Relaxed point defects in CuInSi2As4 (I-4)

Each is one defect in a periodic cell, named by the atoms that it adds and removes. Nearby atoms may have rearranged, and its site needn't be the most stable one. Unless it was free, the lattice is the bulk crystal's, which may come from another functional.

One Cu vacancy (As32Cu7In8Si16), relaxed in r2SCAN+rVV10:
63
Lattice="-11.3368 0 0 0 -11.3368 0 5.6684 5.6684 10.962" pbc="T T T"
Si -8.52 -8.518 0.03
Cu -5.67 -5.668 0.001
Cu -0.002 -5.669 0.006
Si -2.822 -2.818 0.03
As -9.849 -10.132 1.146
As -1.493 -1.204 1.146
As -4.149 -10.024 1.261
As -7.202 -6.964 1.264
As -1.53 -6.986 1.264
As -9.812 -4.351 1.263
As -4.14 -4.372 1.265
As -7.193 -1.313 1.262
In 0.036 -8.564 2.673
In -5.668 -8.493 2.742
Si -8.516 -5.666 2.746
Si -2.826 -5.671 2.746
In -5.674 -2.843 2.742
In -0.041 -2.773 2.672
Si -8.511 0.032 2.71
Si -2.831 -0.032 2.71
As -4.138 -6.971 4.23
As 1.51 -6.998 4.203
As -7.204 -4.366 4.23
As -1.515 -4.338 4.203
As -4.142 -1.311 4.218
As 1.531 -1.305 4.193
As -7.2 1.312 4.217
As -1.536 1.306 4.193
Cu -8.5 -8.493 5.485
Si -5.671 -5.668 5.504
Si -0.002 -5.668 5.481
Cu -2.843 -2.844 5.484
Cu 2.821 -2.828 5.478
Si -5.671 0.001 5.481
Si -0.003 0 5.459
Cu -2.827 2.829 5.478
As -6.983 -1.529 6.745
As -1.305 -1.533 6.732
As -4.359 1.53 6.746
As 1.299 1.534 6.732
As -6.976 -7.202 6.77
As -1.333 -7.18 6.76
As 1.328 -4.156 6.76
As -4.366 -4.135 6.769
Si -0.005 -2.845 8.217
In -2.827 -0.002 8.221
In 2.823 0.003 8.22
Si 0 2.846 8.217
In -2.898 -5.706 8.289
In 2.893 -5.63 8.29
Si -5.704 -2.84 8.253
Si -5.638 2.84 8.254
As -1.32 -4.141 9.699
As -4.358 -1.522 9.701
As 1.294 -1.531 9.698
As -1.298 1.531 9.699
As 4.353 1.522 9.701
As 1.315 4.142 9.699
As 4.461 -4.178 9.817
As -4.466 4.178 9.817
Si 2.847 -2.849 10.933
Si -2.852 2.849 10.933
Cu -0.003 -5.668 10.957
